Relaxed surfaces of TiWC2 (P63/mmc)

Miller indices refer to the conventional cell with roughly a = 3.0 Å, c = 20.9 Å. A slab's termination, or an adsorbate's site, needn't be the most stable one. Unless it was free, the lattice is the bulk crystal's, which may come from another functional.

A (10-10) slab (24 C, 12 Ti and 12 W atoms), relaxed in RPBE:
48
Lattice="3.0199 0 0 0 21.0662 0 0 0 25.2013" pbc="T T F"
W 0 3.849 7.63
W 0 6.684 7.63
C 1.51 2.539 8.208
C 1.51 7.994 8.208
C 1.51 5.267 8.387
Ti 0 1.315 9.197
Ti 0 9.218 9.197
C 1.51 0.013 9.925
C 1.51 10.52 9.925
W 1.51 3.847 10.06
W 1.51 6.686 10.06
C 0 2.549 10.907
C 0 5.267 10.906
C 0 7.984 10.907
Ti 0 11.736 10.873
Ti 0 19.863 10.873
C 1.51 13.074 11.618
C 1.51 18.525 11.618
Ti 1.51 1.281 11.758
Ti 1.51 9.252 11.758
C 1.51 15.8 11.974
W 0 14.37 12.524
W 0 17.229 12.524
C 0 0 12.601
C 0 10.533 12.601
W 0 3.837 12.677
W 0 6.696 12.677
C 1.51 5.267 13.227
Ti 1.51 11.814 13.444
Ti 1.51 19.785 13.444
C 1.51 2.541 13.584
C 1.51 7.992 13.584
Ti 0 1.203 14.329
Ti 0 9.33 14.329
C 0 13.082 14.295
C 0 15.8 14.295
C 0 18.517 14.295
W 1.51 14.38 15.141
W 1.51 17.219 15.141
C 1.51 10.546 15.276
C 1.51 21.053 15.276
Ti 0 11.848 16.005
Ti 0 19.751 16.005
C 1.51 15.8 16.814
C 1.51 13.073 16.993
C 1.51 18.527 16.993
W 0 14.382 17.571
W 0 17.217 17.571

A (10-10) slab with N added as an adsorbate (48 C, 1 N, 24 Ti and 24 W atoms), relaxed in RPBE with the first 74 atoms held:
97
Lattice="6.0398 0 0 0 21.0662 0 0 0 25.2013" pbc="T T F"
W 0 3.849 6.38
W 3.02 3.849 6.38
W 0 6.684 6.38
W 3.02 6.684 6.38
C 1.51 2.539 6.958
C 4.53 2.539 6.958
C 1.51 7.994 6.958
C 4.53 7.994 6.958
C 1.51 5.267 7.137
C 4.53 5.267 7.137
Ti 0 1.315 7.947
Ti 3.02 1.315 7.947
Ti 0 9.218 7.947
Ti 3.02 9.218 7.947
C 1.51 0.013 8.675
C 4.53 0.013 8.675
C 1.51 10.52 8.675
C 4.53 10.52 8.675
W 1.51 3.847 8.81
W 4.53 3.847 8.81
W 1.51 6.686 8.81
W 4.53 6.686 8.81
Ti 0 11.736 9.623
Ti 3.02 11.736 9.623
Ti 0 19.863 9.623
Ti 3.02 19.863 9.623
C 0 2.549 9.657
C 3.02 2.549 9.657
C 0 5.267 9.656
C 3.02 5.267 9.656
C 0 7.984 9.657
C 3.02 7.984 9.657
C 1.51 13.074 10.368
C 4.53 13.074 10.368
C 1.51 18.525 10.368
C 4.53 18.525 10.368
Ti 1.51 1.281 10.508
Ti 4.53 1.281 10.508
Ti 1.51 9.252 10.508
Ti 4.53 9.252 10.508
C 1.51 15.8 10.724
C 4.53 15.8 10.724
W 0 14.37 11.274
W 3.02 14.37 11.274
W 0 17.229 11.274
W 3.02 17.229 11.274
C 0 0 11.351
C 3.02 0 11.351
W 0 3.837 11.427
W 3.02 3.837 11.427
W 0 6.696 11.427
W 3.02 6.696 11.427
C 0 10.533 11.351
C 3.02 10.533 11.351
C 1.51 5.267 11.977
C 4.53 5.267 11.977
Ti 1.51 11.814 12.194
Ti 4.53 11.814 12.194
Ti 1.51 19.785 12.194
Ti 4.53 19.785 12.194
C 1.51 2.541 12.334
C 4.53 2.541 12.334
C 1.51 7.992 12.334
C 4.53 7.992 12.334
C 0 13.082 13.045
C 3.02 13.082 13.045
C 0 15.8 13.045
C 3.02 15.8 13.045
C 0 18.517 13.045
C 3.02 18.517 13.045
Ti 0 1.203 13.079
Ti 3.02 1.203 13.079
Ti 0 9.33 13.079
Ti 3.02 9.33 13.079
W 1.5 14.377 13.88
W 4.54 14.377 13.88
W 1.499 17.223 13.88
W 4.54 17.222 13.88
C 1.512 10.546 14.031
C 4.528 10.546 14.031
C 1.512 21.053 14.031
C 4.528 21.053 14.031
Ti 0 11.855 14.774
Ti 3.02 11.853 14.752
Ti 0 19.745 14.773
Ti 3.02 19.746 14.752
C 1.507 15.8 15.503
C 4.533 15.8 15.503
C 1.5 13.079 15.757
C 4.54 13.079 15.757
C 1.499 18.521 15.757
C 4.54 18.52 15.757
W 3.02 14.388 16.288
W 3.02 17.212 16.288
W 0.001 14.447 16.411
W 0 17.154 16.411
N 0 15.798 17.822

A (10-10) slab with N added as an adsorbate (48 C, 1 N, 24 Ti and 24 W atoms), relaxed in RPBE with the first 74 atoms held:
97
Lattice="6.0398 0 0 0 21.0662 0 0 0 25.2013" pbc="T T F"
W 0 3.849 6.38
W 3.02 3.849 6.38
W 0 6.684 6.38
W 3.02 6.684 6.38
C 1.51 2.539 6.958
C 4.53 2.539 6.958
C 1.51 7.994 6.958
C 4.53 7.994 6.958
C 1.51 5.267 7.137
C 4.53 5.267 7.137
Ti 0 1.315 7.947
Ti 3.02 1.315 7.947
Ti 0 9.218 7.947
Ti 3.02 9.218 7.947
C 1.51 0.013 8.675
C 4.53 0.013 8.675
C 1.51 10.52 8.675
C 4.53 10.52 8.675
W 1.51 3.847 8.81
W 4.53 3.847 8.81
W 1.51 6.686 8.81
W 4.53 6.686 8.81
Ti 0 11.736 9.623
Ti 3.02 11.736 9.623
Ti 0 19.863 9.623
Ti 3.02 19.863 9.623
C 0 2.549 9.657
C 3.02 2.549 9.657
C 0 5.267 9.656
C 3.02 5.267 9.656
C 0 7.984 9.657
C 3.02 7.984 9.657
C 1.51 13.074 10.368
C 4.53 13.074 10.368
C 1.51 18.525 10.368
C 4.53 18.525 10.368
Ti 1.51 1.281 10.508
Ti 4.53 1.281 10.508
Ti 1.51 9.252 10.508
Ti 4.53 9.252 10.508
C 1.51 15.8 10.724
C 4.53 15.8 10.724
W 0 14.37 11.274
W 3.02 14.37 11.274
W 0 17.229 11.274
W 3.02 17.229 11.274
C 0 0 11.351
C 3.02 0 11.351
W 0 3.837 11.427
W 3.02 3.837 11.427
W 0 6.696 11.427
W 3.02 6.696 11.427
C 0 10.533 11.351
C 3.02 10.533 11.351
C 1.51 5.267 11.977
C 4.53 5.267 11.977
Ti 1.51 11.814 12.194
Ti 4.53 11.814 12.194
Ti 1.51 19.785 12.194
Ti 4.53 19.785 12.194
C 1.51 2.541 12.334
C 4.53 2.541 12.334
C 1.51 7.992 12.334
C 4.53 7.992 12.334
C 0 13.082 13.045
C 3.02 13.082 13.045
C 0 15.8 13.045
C 3.02 15.8 13.045
C 0 18.517 13.045
C 3.02 18.517 13.045
Ti 0 1.203 13.079
Ti 3.02 1.203 13.079
Ti 0 9.33 13.079
Ti 3.02 9.33 13.079
W 1.51 14.402 13.919
W 4.53 14.385 13.887
W 1.51 17.224 13.892
W 4.53 17.237 13.887
C 1.51 10.55 14.005
C 4.53 10.541 14.035
C 1.51 21.06 14.026
C 4.53 21.06 14.024
Ti 3.031 11.835 14.734
Ti 6.029 11.835 14.734
Ti 0 19.762 14.753
Ti 3.02 19.762 14.753
C 1.51 15.81 15.553
C 4.53 15.841 15.582
C 4.53 13.072 15.715
C 1.51 18.54 15.737
C 4.53 18.546 15.734
C 1.51 12.927 15.919
W 3.025 17.234 16.329
W 6.035 17.234 16.329
W 3.082 14.41 16.355
W 5.978 14.41 16.355
N 1.51 13.472 17.247
